Relaxed point defects in La2Mo2O9 (P1)

Each is one defect in a periodic cell, named by the atoms that it adds and removes. Nearby atoms may have rearranged, and its site needn't be the most stable one. Unless it was free, the lattice is the bulk crystal's, which may come from another functional.

Zr in place of one La atom (La7Mo8O36Zr, charge +1), loosely relaxed in r2SCAN:
52
Lattice="-0.2969 -7.0045 -7.0626 6.824 -7.2531 0.1266 -7.2723 -7.1491 0.3878" pbc="T T T"
Mo 2.862 -15.709 -6.628
Mo -4.377 -15.764 -6.395
O 3.021 -12.436 -5.67
O -2.913 -15.156 -5.608
O 1.632 -9.052 -5.578
O 1.686 -16.491 -5.542
O 5.679 -12.274 -5.503
O -2.711 -8.049 -5.463
O -1.37 -12.345 -5.363
O -4.019 -12.034 -5.426
O 0.989 -6.49 -4.954
O 0.718 -13.727 -4.716
La 0.878 -11.255 -4.7
La -6.27 -11.147 -4.644
Mo 4.253 -12.109 -4.431
Mo -2.683 -11.965 -4.221
O -0.57 -16.171 -4.014
O 3.433 -10.592 -3.949
O -0.54 -8.782 -3.866
Mo 0.851 -7.639 -3.615
O -3.145 -10.336 -3.548
Mo 0.558 -14.916 -3.447
O -2.835 -6.177 -3.369
Zr -2.593 -8.367 -3.222
O -3.077 -13.242 -3.067
O -0.913 -11.391 -3.072
O 5.784 -11.244 -3.126
O -4.703 -8.255 -3.011
O 2.356 -8.29 -3.026
La 4.698 -8.893 -2.762
O 1.427 -11.784 -2.33
O -5.777 -11.462 -2.275
O 0.284 -6.687 -2.265
O -0.33 -14.279 -2.066
Mo -0.024 -4.139 -1.581
O -2.381 -7.861 -1.36
Mo -0.179 -11.376 -1.347
La 3.181 -5.486 -1.151
O -0.258 -2.43 -1.168
O -0.189 -9.7 -0.865
La -3.807 -5.371 -0.939
O -1.429 -5.154 -0.94
O 4.483 -7.595 -0.823
O -1.642 -12.229 -0.707
O 3.512 -10.055 -0.695
O -3.791 -10.234 -0.207
O -4.956 -7.48 -0.236
O 1.988 -7.481 -0.197
O 0.978 -4.78 -0.146
La -0.517 -7.274 0.048
La 6.631 -7.145 0.046
O 0.779 -12.197 0.124

Zr in place of one La atom (La7Mo8O36Zr, charge -1, atomic moments summing to 1.8 μB), loosely relaxed in r2SCAN:
52
Lattice="-0.2969 -7.0045 -7.0626 6.824 -7.2531 0.1266 -7.2723 -7.1491 0.3878" pbc="T T T"
Mo 2.953 -15.74 -6.694
Mo -4.138 -15.679 -6.591
O 1.949 -9.378 -5.958
O 1.874 -16.75 -5.68
O 3.093 -12.328 -5.707
O -3.962 -12.195 -5.56
O -2.576 -8.171 -5.597
O -2.816 -15.39 -5.389
O -1.252 -12.155 -5.294
O 5.777 -12.277 -5.236
O 1.085 -6.364 -4.959
Zr -5.638 -11.276 -4.775
La 0.942 -11.27 -4.76
O 0.635 -13.914 -4.703
Mo 4.265 -12.063 -4.322
O -0.099 -8.919 -4.235
Mo -2.649 -11.999 -4.074
O -0.046 -16.684 -3.993
O 3.226 -10.617 -3.823
O -3.863 -10.564 -3.693
Mo 0.819 -7.526 -3.634
Mo 0.608 -15.126 -3.41
O 3.951 -13.382 -3.208
O -3.07 -13.34 -3.02
O 5.511 -11.094 -2.978
O -1.364 -11.021 -2.899
La 4.595 -8.848 -2.867
O 2.313 -8 -2.885
O 1.259 -4.541 -2.929
La -2.389 -8.761 -2.786
O -4.667 -8.018 -2.777
O -0.243 -6.942 -2.36
O 1.103 -11.883 -2.299
O -0.543 -14.575 -2.19
Mo -0.079 -4.123 -1.654
Mo -0.241 -11.174 -1.184
O -0.121 -2.443 -1.166
La 3.267 -5.461 -1.126
O 3.544 -10.02 -0.882
O -0.426 -9.437 -0.854
O 4.48 -7.581 -0.88
La -3.868 -5.365 -0.942
O -1.433 -5.05 -0.87
O -2.619 -7.503 -0.794
O -3.514 -10.001 -0.705
O -1.587 -12.344 -0.57
O 1.027 -4.859 -0.293
O 2.028 -7.474 -0.095
O -5.068 -7.371 -0.043
La 6.615 -7.084 0.1
La -0.517 -7.059 0.209
O 0.824 -11.877 0.399

Zr in place of one La atom (La7Mo8O36Zr, atomic moments summing to 0.9 μB), loosely relaxed in r2SCAN:
52
Lattice="-0.2969 -7.0045 -7.0626 6.824 -7.2531 0.1266 -7.2723 -7.1491 0.3878" pbc="T T T"
O 0.525 -18.649 -6.651
Mo 2.973 -15.752 -6.735
Mo -4.162 -15.726 -6.541
O 1.842 -9.472 -6.066
O 2.894 -12.376 -5.657
O -2.438 -8.221 -5.747
O 1.964 -16.673 -5.573
O -3.902 -12.096 -5.504
O 5.542 -12.492 -5.405
O -1.21 -12.162 -5.318
O -2.957 -15.488 -5.226
La 0.871 -11.192 -4.686
O 0.647 -13.896 -4.621
O -6.22 -13.294 -4.619
Zr -5.511 -11.172 -4.608
Mo 4.156 -12.15 -4.364
O -0.043 -8.667 -4.276
Mo -2.561 -11.96 -4.047
O -0.019 -16.682 -3.94
O 3.222 -10.631 -3.834
O -3.776 -10.537 -3.57
Mo 0.814 -7.265 -3.629
Mo 0.641 -15.119 -3.342
O 3.886 -13.413 -3.17
O 5.566 -11.206 -3.092
O -2.895 -13.32 -3.025
O -1.212 -10.932 -2.983
La 4.566 -8.854 -2.963
O 2.328 -7.772 -2.937
O 1.354 -4.594 -2.902
La -2.32 -8.725 -2.678
O -4.64 -8.032 -2.694
O -0.278 -6.801 -2.311
O 1.119 -11.864 -2.214
O -0.514 -14.594 -2.12
Mo -0.148 -4.168 -1.704
O -0.181 -2.489 -1.21
Mo -0.181 -11.218 -1.091
La 3.188 -5.466 -1.123
O 3.468 -10.02 -0.923
O -0.406 -9.457 -0.925
O 4.456 -7.566 -0.948
La -3.843 -5.432 -0.867
O -1.503 -4.994 -0.848
O -1.522 -12.303 -0.668
O -3.445 -10.02 -0.667
O -2.58 -7.513 -0.66
O 0.967 -4.941 -0.361
O 2.028 -7.487 -0.103
O -5.065 -7.373 0.033
La 6.543 -7.341 0.134
La -0.42 -7.013 0.237

Zr in place of one La atom (La7Mo8O36Zr, charge +2, atomic moments summing to 0.9 μB), loosely relaxed in r2SCAN:
52
Lattice="-0.2969 -7.0045 -7.0626 6.824 -7.2531 0.1266 -7.2723 -7.1491 0.3878" pbc="T T T"
Mo 2.878 -15.681 -6.637
Mo -4.404 -15.786 -6.34
O 3.008 -12.488 -5.729
O -2.918 -15.178 -5.599
O 1.681 -16.403 -5.506
O -1.358 -12.287 -5.486
O -3.985 -12.042 -5.519
O 1.588 -9.055 -5.538
O -2.668 -8.035 -5.479
O 5.706 -12.217 -5.408
O 1.022 -6.467 -4.952
La -6.161 -11.138 -4.78
O 0.626 -13.794 -4.726
La 0.848 -11.28 -4.735
Mo 4.192 -12.133 -4.474
Mo -2.675 -11.942 -4.284
O 3.446 -10.584 -4.033
O -0.574 -16.311 -3.925
O -0.548 -8.713 -3.798
O -3.175 -10.333 -3.621
Mo 0.86 -7.588 -3.588
Mo 0.535 -14.984 -3.446
O 3.881 -13.438 -3.277
Zr -2.61 -8.341 -3.253
O -3.096 -13.203 -3.128
O -0.946 -11.42 -3.125
O 2.358 -8.264 -3.009
O -4.714 -8.243 -2.97
O -1.211 -4.105 -2.95
La 4.671 -8.908 -2.739
O 1.408 -11.791 -2.372
O -5.761 -11.315 -2.319
O 0.347 -6.576 -2.251
O -0.357 -14.312 -2.084
Mo 0.091 -4.039 -1.595
Mo -0.19 -11.401 -1.397
O -2.331 -7.77 -1.411
La 3.208 -5.5 -1.193
O -0.162 -2.352 -1.163
La -3.831 -5.445 -0.997
O -0.202 -9.735 -0.898
O 4.482 -7.588 -0.823
O -1.398 -5.112 -0.753
O -1.636 -12.253 -0.717
O 3.493 -10.044 -0.679
O -3.805 -10.241 -0.176
O -4.953 -7.506 -0.214
O 1.996 -7.474 -0.225
O 0.99 -4.757 -0.16
La -0.496 -7.361 0.043
O 0.785 -12.224 0.078
La 6.634 -7.152 0.062

Zr in place of one La atom (La7Mo8O36Zr, charge +1), loosely relaxed in HSE06:
52
Lattice="-0.2969 -7.0045 -7.0626 6.824 -7.2531 0.1266 -7.2723 -7.1491 0.3878" pbc="T T T"
La 6.215 -14.375 -6.911
Mo 2.976 -15.762 -6.707
O 0.539 -18.625 -6.582
Mo -4.155 -15.745 -6.561
O 1.889 -9.528 -6.107
O -2.433 -8.22 -5.746
O 2.883 -12.397 -5.64
O 1.997 -16.666 -5.532
O 5.503 -12.449 -5.401
O -3.901 -12.069 -5.443
O -2.953 -15.518 -5.283
O -1.288 -12.285 -5.334
La 0.888 -11.198 -4.772
O 0.596 -13.899 -4.608
O -6.241 -13.219 -4.567
Zr -5.522 -11.129 -4.522
Mo 4.136 -12.143 -4.364
O 0.04 -8.646 -4.356
Mo -2.523 -11.923 -4.104
O -0.007 -16.671 -3.946
O 3.214 -10.639 -3.841
Mo 0.837 -7.264 -3.653
O -3.772 -10.6 -3.52
Mo 0.613 -15.11 -3.347
O 3.888 -13.393 -3.176
O -1.272 -10.886 -3.19
O -2.83 -13.263 -3.08
O 5.56 -11.192 -3.037
O 2.359 -7.71 -2.965
La 4.541 -8.855 -2.925
O 1.338 -4.528 -2.847
La -2.354 -8.707 -2.703
O -4.67 -8.008 -2.738
O -0.256 -6.856 -2.342
O 1.055 -11.827 -2.186
O -0.508 -14.634 -2.103
Mo -0.168 -4.158 -1.675
La 3.175 -5.461 -1.11
O -0.214 -2.518 -1.134
Mo -0.107 -11.222 -0.974
O -0.429 -9.493 -0.972
O 3.461 -10.01 -0.885
O 4.449 -7.554 -0.928
La -3.807 -5.476 -0.851
O -1.489 -5.035 -0.837
O -1.489 -12.258 -0.72
O -3.432 -9.999 -0.704
O -2.581 -7.515 -0.694
O 0.955 -4.965 -0.336
O 2.04 -7.524 -0.089
O -5.046 -7.378 0.067
La -0.396 -7.077 0.175

Zr in place of one La atom (La7Mo8O36Zr, atomic moments summing to 0.9 μB), loosely relaxed in HSE06:
52
Lattice="-0.2969 -7.0045 -7.0626 6.824 -7.2531 0.1266 -7.2723 -7.1491 0.3878" pbc="T T T"
La 6.218 -14.333 -6.916
Mo 2.965 -15.752 -6.728
O 0.517 -18.652 -6.649
Mo -4.162 -15.741 -6.538
O 1.889 -9.507 -6.065
O -2.456 -8.206 -5.759
O 1.972 -16.675 -5.585
O 2.873 -12.381 -5.642
O -3.92 -12.089 -5.503
O 5.497 -12.443 -5.423
O -2.951 -15.504 -5.264
O -1.221 -12.215 -5.336
La 0.819 -11.202 -4.712
O 0.623 -13.918 -4.601
O -6.256 -13.248 -4.577
Zr -5.473 -11.157 -4.568
Mo 4.132 -12.129 -4.376
O -0.017 -8.64 -4.348
Mo -2.558 -11.972 -4.046
O 0.033 -16.665 -3.915
O 3.245 -10.623 -3.835
O -3.774 -10.548 -3.553
Mo 0.819 -7.276 -3.648
Mo 0.644 -15.109 -3.322
O 3.904 -13.383 -3.19
O 5.589 -11.19 -3.074
O -1.193 -10.899 -3.084
O -2.876 -13.31 -3.022
O 2.335 -7.774 -2.987
La 4.561 -8.848 -2.93
O 1.356 -4.568 -2.861
La -2.323 -8.753 -2.675
O -4.634 -7.991 -2.716
O -0.25 -6.862 -2.322
O 1.104 -11.855 -2.204
O -0.491 -14.613 -2.088
Mo -0.152 -4.157 -1.704
O -0.198 -2.508 -1.175
Mo -0.139 -11.23 -1.056
La 3.167 -5.458 -1.1
O 3.471 -9.995 -0.913
O -0.408 -9.497 -0.94
O 4.45 -7.549 -0.937
La -3.826 -5.471 -0.851
O -1.491 -5.015 -0.879
O -1.511 -12.269 -0.715
O -3.449 -10.007 -0.675
O -2.586 -7.514 -0.67
O 0.955 -4.943 -0.354
O 2.038 -7.502 -0.099
O -5.062 -7.391 0.066
La -0.426 -7.002 0.223

Zr in place of one La atom (La7Mo8O36Zr, charge -1, atomic moments summing to 1.9 μB), loosely relaxed in HSE06:
52
Lattice="-0.2969 -7.0045 -7.0626 6.824 -7.2531 0.1266 -7.2723 -7.1491 0.3878" pbc="T T T"
O 0.522 -18.891 -6.656
Mo 2.959 -15.738 -6.693
Mo -4.146 -15.694 -6.589
O 1.978 -9.425 -5.981
O 1.897 -16.756 -5.693
O 3.065 -12.33 -5.684
O -2.577 -8.167 -5.623
O -3.959 -12.197 -5.541
O -2.844 -15.389 -5.406
O -1.254 -12.173 -5.279
O 5.721 -12.261 -5.246
O 1.048 -6.35 -4.948
Zr -5.611 -11.266 -4.79
O 0.603 -13.93 -4.696
La 0.894 -11.268 -4.722
Mo 4.238 -12.052 -4.323
O -0.072 -8.898 -4.266
Mo -2.649 -11.999 -4.055
O -0.001 -16.678 -4.008
O 3.228 -10.617 -3.818
O -3.851 -10.571 -3.687
Mo 0.818 -7.521 -3.642
Mo 0.602 -15.131 -3.413
O 3.951 -13.357 -3.212
O -3.037 -13.314 -3.005
O 5.512 -11.081 -2.976
O -1.321 -10.976 -2.933
O 2.317 -7.987 -2.93
O 1.242 -4.529 -2.921
La 4.588 -8.863 -2.829
La -2.402 -8.77 -2.762
O -4.667 -7.992 -2.816
O -0.224 -6.976 -2.358
O 1.112 -11.87 -2.28
O -0.536 -14.611 -2.19
Mo -0.084 -4.126 -1.67
Mo -0.24 -11.172 -1.178
O -0.114 -2.473 -1.165
La 3.254 -5.471 -1.081
O 3.549 -10 -0.876
O 4.474 -7.566 -0.873
La -3.863 -5.388 -0.925
O -1.439 -5.058 -0.901
O -0.389 -9.471 -0.836
O -2.618 -7.506 -0.798
O -3.501 -9.988 -0.717
O -1.578 -12.34 -0.597
O 1.005 -4.888 -0.311
O 2.045 -7.485 -0.079
O -5.063 -7.395 -0.025
La 6.609 -7.054 0.101
La -0.528 -7.012 0.205
